Relaxed surfaces of LiRh4In5 (Cmmm)

Miller indices refer to the conventional cell with roughly a = 22.7 Å, b = 4.5 Å, c = 3.2 Å. A slab's termination, or an adsorbate's site, needn't be the most stable one. Unless it was free, the lattice is the bulk crystal's, which may come from another functional.

A (110) slab (30 In, 6 Li and 24 Rh atoms), relaxed in r2SCAN+rVV10 with the first 22 atoms held:
60
Lattice="3.1827 0 0 0 23.2477 0 0 0 27.6616" pbc="T T F"
Li 0 0.882 11.611
Li 0 12.505 11.611
In 1.591 10.224 12.064
In 1.591 21.848 12.064
Rh 0 7.979 12.509
Rh 0 19.602 12.509
In 1.591 5.768 12.948
In 1.591 17.392 12.948
Rh 0 3.533 13.392
Rh 0 15.157 13.392
In 1.591 1.322 13.831
In 1.591 12.946 13.831
Rh 0 10.735 14.27
Rh 0 22.359 14.27
In 1.591 8.501 14.713
In 1.591 20.124 14.713
Rh 0 6.29 15.152
Rh 0 17.914 15.152
In 1.591 4.045 15.598
In 1.591 15.669 15.598
Li 0 1.763 16.051
Li 0 13.387 16.051
Li 0 23.226 6.714
In 1.591 20.848 7.499
In 1.591 9.046 7.691
Rh 0 18.724 8.223
Rh 0 6.957 8.266
In 1.591 4.741 8.365
In 1.591 16.503 8.367
In 1.591 12.171 9.01
In 1.591 0.412 9.09
Rh 0 2.621 9.106
Rh 0 14.367 9.119
Rh 0 10.02 9.811
Rh 0 21.549 9.928
In 1.591 7.621 10.33
In 1.591 19.276 10.283
Rh 0 5.389 10.741
Rh 0 17.052 10.745
In 1.591 3.186 11.171
In 1.591 14.842 11.182
In 1.591 11.082 16.49
In 1.591 22.674 16.479
Rh 0 8.88 16.921
Rh 0 20.465 16.917
In 1.591 6.647 17.332
In 1.591 18.241 17.379
Rh 0 15.967 17.734
Rh 0 4.249 17.85
Rh 0 23.149 18.543
Rh 0 11.647 18.556
In 1.591 13.857 18.572
In 1.591 2.098 18.652
In 1.591 9.527 19.297
In 1.591 21.013 19.294
Rh 0 7.312 19.396
Rh 0 18.793 19.438
In 1.591 5.222 19.971
In 1.591 16.669 20.162
Li 0 14.29 20.948

A (511) slab (25 In, 5 Li and 20 Rh atoms), relaxed in r2SCAN+rVV10:
50
Lattice="5.534 0 0 1.809 13.1286 0 0 0 23.4388" pbc="T T F"
Li 1.685 1.4 6.297
In 6.401 6.515 7.015
In 4.625 9.189 7.044
In 2.717 11.606 6.991
In 4.49 1.373 7.07
In 2.769 4.078 7.05
Rh 5.529 3.883 7.343
Rh 1.834 9.056 7.338
Rh 3.657 6.634 7.379
Rh 5.522 11.865 7.379
In 2.692 0.08 9.351
In 0.954 2.66 9.435
In 6.444 10.433 9.436
Li 7.275 13.12 9.352
Rh 3.696 2.619 9.53
In 4.595 5.245 9.457
Rh 1.824 5.276 9.482
Rh 5.537 7.837 9.474
In 2.771 7.901 9.521
Rh 3.694 10.567 9.572
Rh 1.835 1.292 11.664
In 4.607 1.395 11.736
In 2.751 3.955 11.719
Rh 5.535 4.007 11.728
Rh 3.681 6.54 11.711
In 0.931 6.592 11.72
In 4.61 9.151 11.702
In 2.746 11.838 11.719
Li 5.513 11.838 11.719
Rh 1.847 9.255 11.775
In 0.911 2.646 13.918
Rh 5.52 7.928 13.908
Rh 7.331 13.108 13.866
In 2.772 0.113 14.003
Rh 3.679 2.71 13.965
Rh 1.858 5.271 13.956
In 4.621 5.302 13.982
In 2.728 7.887 14.003
In 6.525 10.467 14.088
Li 3.75 10.556 14.087
Rh 1.848 1.49 16.101
Rh 5.56 3.913 16.059
Rh 3.687 6.664 16.096
Rh 5.503 11.811 16.06
In 4.591 1.358 16.395
In 2.815 4.032 16.424
In 0.914 6.468 16.388
In 4.726 9.173 16.369
In 2.774 12.069 16.448
Li 1.998 9.147 17.142
